Relaxed structures: amorphous Al76Zr15Si9 oxynitride with 6% N

A learned potential made each cell by melting and quenching, and DFT then relaxed it at 0 K.

A cell of the glass, with its volume free (Al30N4O59Si4Zr6), relaxed in r2SCAN+rVV10:
103
Lattice="10.5504 0 0 0 10.5504 0 0 0 10.5504" pbc="T T T"
O 8.424 3.183 0.055
O 3.793 4.245 0.066
O 0.844 2.935 0.153
O 10.091 8.518 0.336
O 5.692 2.424 0.541
O 5.705 10.308 0.537
Al 8.859 4.881 0.558
O 8.028 6.447 0.634
O 0.274 0.633 0.726
Al 5.407 4.733 0.751
Al 3.868 7.449 1.104
Al 7.262 9.64 1.079
O 5.265 6.42 1.223
O 2.412 6.462 1.377
O 3.489 1.754 1.52
Zr 9.66 2.198 1.498
Al 5.149 1.044 1.593
Al 10.236 9.776 1.555
N 8.595 0.062 1.798
O 9.604 4.321 2.048
O 6.739 4.658 1.993
O 2.043 4.215 2.211
Al 6.942 6.593 2.169
O 6.812 8.443 2.282
O 3.831 8.601 2.374
Al 2.314 2.534 2.656
O 0.922 9.468 2.765
Si 2.126 5.728 2.851
O 0.589 2.139 2.999
N 5.837 0.471 3.242
N 8.328 2.279 3.294
Al 7.737 0.555 3.36
Al 7.099 3.597 3.351
O 8.435 6.453 3.377
Al 9.795 5.287 3.5
Zr 5.244 8.906 3.574
N 0.781 6.231 3.682
O 5.384 3.199 3.764
O 3.452 5.804 3.782
O 5.95 6.782 3.88
Si 1.76 9.853 4.043
O 3.095 2.252 4.285
O 3.374 10.276 4.29
Al 4.856 1.609 4.432
O 8.753 0.017 4.712
Zr 9.896 2.022 4.707
Zr 4.952 5.013 4.748
O 9.624 4.088 4.839
O 7.11 4.654 4.776
O 0.986 0.472 4.919
Al 7.499 6.502 4.886
O 1.996 8.571 5.09
Al 0.868 7.229 5.175
Al 2.157 1.636 5.66
O 7.31 8.309 5.7
O 4.832 8.676 5.676
O 10.06 8.043 5.928
Al 8.846 9.301 5.947
O 5.49 1.359 6.022
Al 3.291 9.466 6.042
O 0.967 2.727 6.25
Al 8.433 4.262 6.291
O 8.501 6.083 6.256
O 3.84 4.37 6.351
O 5.777 6.281 6.362
O 8.805 2.295 6.51
O 1.172 6.201 6.621
Si 5.96 7.898 6.585
O 2.921 0.553 6.774
O 6.943 3.969 7.25
Al 2.495 5.185 7.24
Al 9.923 6.407 7.244
O 8.861 10.284 7.408
O 9.703 4.592 7.634
Al 5.629 1.36 7.716
O 3.073 8.837 7.666
Si 8.806 1.278 7.791
Al 0.324 3.338 7.777
Zr 5.392 4.737 7.995
O 5.934 8.172 8.122
O 3.74 6.059 8.175
O 1.737 4.174 8.474
Al 2.983 10.511 8.466
O 4.866 0.023 8.592
O 7.346 1.551 8.585
O 10.208 1.799 8.582
O 9.688 7.557 8.602
O 5.015 2.732 8.68
Al 3.257 7.573 8.805
O 1.301 10.038 9.13
O 2.738 1.475 9.443
Al 0.561 8.428 9.414
O 1.729 7.137 9.48
Al 5.656 9.24 9.543
Al 1.001 1.258 9.848
Al 6.879 2.883 9.785
O 6.371 4.644 9.796
Al 8.714 7.651 10.108
O 4.184 8.279 10.116
O 7.406 8.841 10.072
Al 3.94 2.513 10.258
O 10.291 5.469 10.298
Zr 1.553 4.873 10.523

A cell of the glass, with its volume free (Al30N4O57Si3Zr6), relaxed in r2SCAN+rVV10:
100
Lattice="10.4879 0 0 0 10.4879 0 0 0 10.4879" pbc="T T T"
O 6.211 0.441 0.013
Zr 9.602 2.905 0.307
O 9.906 6.976 0.408
Al 2.05 9.421 0.423
O 8.692 10.003 0.488
O 4.272 2.088 0.632
O 0.43 4.594 0.665
Zr 8.088 7.904 0.714
Al 4.235 3.91 0.946
O 5.939 4.293 1.039
O 3.658 9.877 1.039
Al 4.808 8.455 1.409
O 7.652 1.937 1.534
O 8.629 4.384 1.524
O 6.532 8.934 1.469
N 10.407 1.737 1.635
Al 9.873 0.029 1.709
O 3.359 7.256 1.682
Al 7.126 0.177 1.788
Al 9.884 5.712 1.753
O 1.005 9.734 1.826
Al 4.166 0.817 1.925
O 8.399 6.852 2.387
O 3.646 3.801 2.548
Zr 7.167 3.448 2.656
O 5.694 0.635 2.779
O 8.604 10.185 2.987
O 4.777 8.481 3.194
O 6.123 5.599 3.32
O 0.167 5.909 3.266
Al 10.349 2.167 3.378
Al 1.758 10.265 3.446
N 3.153 1.029 3.451
Al 2.671 2.787 3.549
Al 3.328 7.448 3.517
O 1.067 3.391 3.641
Al 7.589 6.46 3.89
O 8.793 2.698 3.986
O 2.875 5.801 4.029
O 5.696 2.893 4.052
O 2.082 8.639 4.084
O 0.286 0.545 4.179
Al 5.075 1.194 4.437
Zr 4.679 4.812 4.414
Al 1.153 5.119 4.412
Al 5.649 8.566 4.714
Al 9.285 10.017 4.65
O 7.27 7.899 4.845
O 8.012 5.139 4.984
O 3.102 3.41 5.179
O 10.039 8.538 5.309
Al 8.893 3.683 5.415
O 4.345 7.519 5.353
O 5.545 10.193 5.377
Al 1.184 8.038 5.491
O 0.036 4.154 5.857
O 1.203 6.344 5.863
O 8.381 10.156 6.143
O 4.6 1.671 6.241
O 5.437 4.913 6.187
Si 3.297 2.604 6.571
O 7.872 3.216 6.747
Zr 8.476 8.338 6.928
O 2.198 8.723 6.852
Al 0.127 5.506 6.961
Al 3.812 7.889 6.96
Al 5.302 0.215 7.147
O 2.091 1.667 7.057
Zr 7.168 5.261 7.125
O 9.05 6.267 7.119
O 6.698 7.245 7.35
O 3.483 3.727 7.749
O 4.895 9.043 7.789
O 3.565 6.478 7.945
O 6.703 0.835 8.03
Al 7.531 2.525 8.333
O 10.286 8.304 8.252
Al 1.421 9.004 8.397
Si 4.062 5.049 8.481
O 0.76 5.493 8.624
O 5.649 5.197 8.719
O 4.038 1.045 8.793
Al 2.213 1.462 8.79
Al 6.053 7.916 8.882
O 7.587 8.922 8.964
O 8.065 4.216 9.06
O 8.729 1.622 9.322
O 6.011 2.844 9.317
Al 0.321 7.028 9.445
O 1.596 10.43 9.431
Al 7.716 0.137 9.454
O 1.269 2.709 9.564
Si 5.215 1.547 9.808
Al 1.539 4.393 9.839
N 1.9 7.908 9.848
Al 6.775 4.853 10.085
N 3.331 4.96 10.11
O 7.108 6.628 10.09
O 4.822 7.753 10.191
Al 3.292 6.861 10.437

A cell of the glass, with its volume free (Al29N3O57Si3Zr6), relaxed in r2SCAN+rVV10:
98
Lattice="10.2417 0 0 0 10.2417 0 0 0 10.2417" pbc="T T T"
O 3.519 8.362 0.004
O 5.764 9.942 0.105
Al 2.21 9.871 0.175
O 0.458 5.472 0.428
O 5.251 2.741 0.551
O 5.941 7.257 0.555
Si 4.987 8.607 0.624
Al 9.641 9.345 0.569
O 8.254 5.88 0.799
Zr 1.913 6.838 0.759
O 8.271 0.269 0.986
O 3.435 0.571 1.041
Al 6.599 3.899 0.958
Al 5.079 1.069 1.14
Al 9.535 4.229 1.218
O 0.791 0.12 1.33
Si 2.38 3.622 1.54
O 0.821 3.128 1.876
N 8.02 3.209 1.922
O 2.771 5.172 1.91
O 9.842 8.162 2.024
O 5.844 5.038 2.118
Al 8.91 6.686 2.228
Al 7.925 1.341 2.335
O 5.034 8.561 2.251
Al 0.656 1.475 2.434
Al 5.831 6.801 2.428
O 2.323 8.141 2.431
O 6.137 1.058 2.534
O 3.297 2.843 2.673
O 9.913 5.363 2.742
O 7.458 7.188 3.105
O 9.499 0.884 3.344
Al 3.789 8.522 3.526
Zr 0.853 9.1 3.473
Al 7.204 3.62 3.588
O 1.716 0.774 3.664
O 4.497 6.753 3.717
Al 3.289 1.478 3.892
Zr 3.87 4.795 3.85
O 4.32 0.08 4.059
O 7.556 1.928 4.236
O 5.553 3.589 4.202
Al 0.089 4.788 4.344
Al 6.063 0.689 4.376
O 1.964 4.705 4.542
O 8.326 4.471 4.579
Al 7.809 8.116 4.579
O 9.615 8.461 4.714
O 0.236 3.031 4.815
O 6.807 9.443 4.778
Al 9.171 1.84 4.941
O 2.552 8.589 4.876
O 3.389 2.552 5.294
O 10.063 5.946 5.616
Al 1.774 3.22 5.794
Al 5.216 3.226 5.919
O 5.762 1.518 5.996
O 4.283 4.811 5.993
Al 8.284 5.233 6.137
N 7.785 7.092 6.117
Al 9.631 7.505 6.312
Al 3.398 8.628 6.424
O 9.115 1.472 6.643
O 1.447 1.659 6.779
O 6.686 4.052 6.8
O 4.696 7.454 6.752
Al 6.429 7.782 7.144
O 3.944 10.107 7.118
O 1.897 4.326 7.249
O 0.124 9.053 7.223
Al 5.587 0.663 7.535
O 9.121 4.34 7.478
Zr 3.371 5.835 7.46
O 2.267 7.741 7.454
Al 0.179 0.594 7.65
Al 2.852 1.126 7.676
O 6.543 9.377 7.877
O 10.147 6.774 8.035
O 4.23 2.096 8.151
Al 6.299 4.868 8.285
Si 0.894 8.059 8.335
Zr 8.374 2.588 8.401
O 6.748 6.538 8.432
O 6.755 1.423 8.71
Zr 0.504 4.836 8.706
O 4.612 4.758 8.733
O 1.788 0.396 8.843
O 9.23 0.663 8.979
O 2.336 5.976 9.223
Al 7.5 10.121 9.443
Al 4.161 3.211 9.488
O 7.123 4.017 9.518
O 9.722 3.366 9.769
O 8.316 8.506 9.813
Al 7.488 7 9.945
N 0.927 8.442 9.952
O 2.588 3.333 10.215

A cell of the glass, with its volume free (Al30N4O59Si4Zr6), relaxed in r2SCAN+rVV10:
103
Lattice="10.4597 0 0 0 10.4597 0 0 0 10.4597" pbc="T T T"
O 1.014 4.242 0.132
O 5.959 4.855 0.061
O 3.747 3.562 0.265
O 8.238 3.221 0.433
Al 7.392 0.009 0.535
O 0.729 9.165 0.54
Al 4.431 1.816 0.592
O 3.542 6.091 0.881
O 7.348 8.626 0.89
Al 4.571 7.558 1.019
Zr 1.92 0.306 1.302
O 5.863 0.746 1.281
Al 4.764 4.897 1.365
O 8.269 5.886 1.358
O 0.623 6.55 1.546
Si 0.614 8.107 1.802
O 4.294 9.115 1.763
O 8.307 0.86 2.016
Al 8.168 2.625 2.086
N 3.64 1.253 2.262
O 0.866 1.43 2.348
O 5.541 6.663 2.315
Si 4.864 0.049 2.43
O 9.649 8.535 2.474
Zr 7.817 7.234 2.599
O 4.597 3.919 2.779
O 1.765 8.737 2.767
O 9.526 3.351 2.93
Al 9.139 10.183 3.071
Al 3.402 2.711 3.33
O 7.115 3.425 3.272
O 2.988 6.253 3.602
O 7.787 9.215 3.607
Al 0.262 2.355 3.777
Al 4.656 6.795 3.98
N 5.502 10.396 3.973
N 1.842 3.355 4.117
O 8.628 5.944 4.215
O 10.086 0.599 4.262
Al 5.69 3.778 4.291
Al 8.554 4.087 4.333
Al 2.111 7.839 4.3
Al 1.91 5.19 4.491
O 6.294 7.637 4.644
Si 6.556 9.271 4.622
O 0.794 6.575 4.744
O 5.408 5.424 4.851
N 4.41 2.525 4.958
O 3.808 8.018 5.009
O 9.768 3.127 5.346
Al 5.305 1.005 5.469
O 1.705 9.181 5.471
Al 9.663 6.884 5.629
O 7.124 3.78 5.671
O 9.536 8.711 5.705
Al 0.285 10.193 5.69
Al 6.485 6.329 5.957
Zr 2.679 2.793 6.084
O 6.953 9.794 6.083
O 2.707 4.889 6.156
O 1.497 1.129 6.314
Al 3.221 9.023 6.448
O 4.416 10.359 6.428
O 8.076 6.437 6.636
O 9.489 0.516 6.855
Al 9.687 2.272 6.87
Al 8.469 9.53 6.887
O 6.13 1.695 6.953
Si 6.918 3.12 7.172
Al 3.556 6.034 7.193
O 5.282 6.543 7.252
O 10.374 6.711 7.299
O 2.657 7.496 7.301
O 8.354 2.881 7.864
O 3.417 2.356 7.986
O 5.951 4.121 8.025
O 0.489 2.657 8.056
Al 1.147 7.566 8.222
O 3.11 9.782 8.176
Al 8.862 6.682 8.295
O 8.248 8.585 8.347
Zr 4.875 0.438 8.438
O 0.615 9.341 8.372
Zr 1.737 0.747 8.481
O 3.799 5.122 8.759
Al 4.537 3.437 8.987
Al 5.599 5.918 8.968
O 7.321 6.422 9.221
O 9.332 5.004 9.426
O 6.276 9.931 9.422
O 1.594 6.38 9.455
O 5.458 2.066 9.601
Al 6.883 8.236 9.625
Al 9.81 9.22 9.663
O 9.779 7.433 9.756
Zr 10.093 2.957 9.864
O 5.221 7.5 9.85
O 8.858 0.169 10.028
O 3.322 0.723 10.123
O 0.861 1.312 10.207
Al 2.585 5.104 10.206
Al 7.77 4.953 10.423
Al 0.116 5.954 10.424

A cell of the glass, with its volume free (Al30N4O57Si4Zr5), relaxed in r2SCAN+rVV10:
100
Lattice="10.5067 0 0 0 10.5067 0 0 0 10.5067" pbc="T T T"
Zr 9.074 4.449 0.004
O 6.796 7.913 0.046
O 10.259 0.322 0.075
O 3.831 0.986 0.093
O 2.896 5.963 0.134
Al 8.421 7.272 0.097
Al 5.597 0.535 0.253
O 7.23 10.331 0.492
O 4.308 3.905 0.581
Al 5.297 7.364 0.74
O 0.983 8.094 0.721
O 7.116 4.489 0.895
O 4.064 8.536 0.883
Al 8.911 10.058 0.891
O 1.778 2.105 1.099
Al 6.089 3.013 1.168
O 9.105 6.563 1.488
Al 3.343 1.358 1.773
O 9.74 3.529 1.846
O 5.274 1.3 1.889
Al 3.564 4.321 2.221
Zr 2.586 8.599 2.161
Al 0.86 3.032 2.256
O 1.76 4.525 2.291
Al 6.592 5.305 2.344
O 7.436 2.347 2.358
O 5.628 6.72 2.359
O 9.527 9.374 2.382
O 2.535 10.458 2.427
Al 10.02 7.663 2.537
O 5.407 4.001 2.723
Al 6.553 1.02 3.137
Al 8.55 3.457 3.143
O 1.154 7.267 3.125
O 3.417 2.649 3.159
O 7.888 5.106 3.481
O 3.532 5.621 3.498
O 7.228 10.041 3.464
Al 1.739 5.704 3.627
O 0.837 2.119 3.741
O 3.712 8.285 3.982
O 9.072 7.662 4.096
Al 8.685 9.464 4.198
Al 4.91 3.249 4.31
Al 4.681 6.8 4.345
O 5.831 1.749 4.548
Al 2.418 2.007 4.705
Al 8.017 6.42 4.686
O 8.857 2.895 4.76
O 0.712 5.049 4.841
O 3.293 0.498 5.039
O 6.449 7.204 4.997
O 9.821 0.034 5.076
Al 10.242 1.758 5.185
O 6.002 4.297 5.279
Al 3.413 9.298 5.404
N 3.775 3.073 5.8
O 8.782 5.466 6.002
O 4.201 6.315 5.965
O 7.915 9.354 6.002
O 1.269 2.094 6.108
Si 10.435 5.429 6.195
O 5.028 9.511 6.217
Zr 4.988 1.117 6.337
Al 6.455 8.455 6.301
Zr 7.501 3.637 6.382
O 2.199 8.802 6.522
O 0.276 6.959 6.553
Al 4.718 4.851 6.729
O 9.401 1.675 6.886
Al 9.082 10.388 6.873
N 6.507 2.141 7.337
O 0.246 4.283 7.3
Si 0.933 8.226 7.281
Zr 2.545 2.938 7.518
O 6.366 5.061 7.556
O 10.364 9.415 7.733
O 3.584 1.186 7.864
Al 10.132 2.78 8.033
O 6.725 7.976 8.002
N 3.675 4.471 8.313
O 7.883 0.23 8.487
Al 6.63 6.328 8.703
Si 7.385 1.853 8.774
O 1.216 7.707 8.817
O 1.06 2.31 8.917
N 8.623 3.027 9.036
Al 3.602 0.007 9.178
Al 7.009 9.313 9.324
O 5.308 9.982 9.284
O 8.214 6.019 9.416
O 1.917 10.187 9.532
Al 0.396 9.188 9.719
Si 3.971 5.02 9.853
O 5.258 6.104 9.892
O 6.361 2.058 10.101
O 0.266 5.263 10.117
O 9.124 8.748 10.06
Al 1.215 1.188 10.239
Al 1.342 6.61 10.218

A cell of the glass, with its volume free (Al29N3O57Si3Zr6), relaxed in r2SCAN+rVV10:
98
Lattice="10.338 0 0 0 10.338 0 0 0 10.338" pbc="T T T"
O 2.725 2.167 0.067
Al 8.302 4.748 0.057
O 2.51 7.166 0.061
O 0.254 1.33 0.189
O 8.874 6.446 0.211
O 7.259 1.538 0.322
O 9.87 3.887 0.615
O 8.452 8.773 0.931
Al 2.817 5.769 1.092
Al 7.82 0.016 1.231
N 4.924 3.202 1.158
O 2.019 4.192 1.161
O 1.155 9.592 1.183
Al 5.843 4.784 1.283
Al 5.801 1.69 1.728
O 7.527 5.048 1.847
O 4.444 5.821 1.798
Al 3.198 2.591 1.894
Al 1.982 8.237 1.946
O 6.226 10.248 1.884
Al 0.302 0.766 1.991
O 8.863 0.938 2.259
Zr 0.146 4.68 2.329
O 1.752 6.441 2.302
Zr 8.087 7.126 2.27
O 4.121 1.058 2.371
O 3.711 8.419 2.383
O 1.612 1.935 2.523
Al 4.753 9.784 2.714
O 9.704 6.287 3.095
O 6.588 2.372 3.206
Al 4.501 6.965 3.228
N 6.26 7.533 3.186
O 9.505 3.29 3.387
O 3.581 3.388 3.592
O 1.282 8.414 3.585
Al 8.245 1.822 3.724
O 0.296 0.344 3.814
O 8.704 8.508 3.858
Al 5.316 3.232 4.095
Al 1.364 6.718 4.115
Al 1.724 1.27 4.185
O 1.109 4.897 4.324
O 5.782 4.896 4.328
O 5.14 9.838 4.429
Al 10.283 9.07 4.505
O 3.186 6.668 4.569
O 7.667 0.332 4.73
Zr 6.901 8.706 4.792
Al 2.505 3.977 4.87
Al 10.089 3.432 5.061
O 2.741 0.464 5.402
O 8.693 2.357 5.404
N 1.359 2.606 5.398
O 7.824 6.295 5.514
O 0.277 7.252 5.538
Al 4.497 0.593 5.639
O 5.054 2.33 5.611
Si 6.315 5.719 5.613
O 5.376 7.064 5.883
O 3.421 4.63 6.215
Al 9.376 6.191 6.282
O 0.021 9.754 6.273
Al 3.608 6.503 6.37
O 9.87 4.478 6.532
Zr 8.451 0.656 6.56
O 7.434 9.088 6.811
O 6.09 4.723 6.892
Al 4.537 3.421 7.001
Zr 1.591 1.428 7.067
O 4.977 10.079 7.087
O 2.247 7.657 7.349
Al 0.519 8.251 7.269
O 3.475 1.921 7.584
O 9.905 1.907 7.554
O 9.594 7.027 7.783
O 7.188 1.581 7.857
Si 9.851 3.541 7.953
Al 5.977 8.768 7.981
O 4.207 6.358 8.113
Al 3.92 0.182 8.481
Al 5.742 5.513 8.512
O 6.689 7.179 8.512
O 1.021 3.484 8.604
O 2.148 10.33 8.622
O 4.668 3.924 8.673
O 8.621 4.109 8.755
Al 3.235 7.588 8.872
O 10.216 9.113 8.876
O 4.411 8.87 9.055
Si 6.694 0.98 9.24
Zr 8.482 7.919 9.298
O 7.014 9.712 9.259
O 5.066 1.164 9.472
Al 4.267 2.753 9.842
Al 0.891 10.158 9.86
O 6.52 5.051 10.007
Al 1.073 2.965 10.329
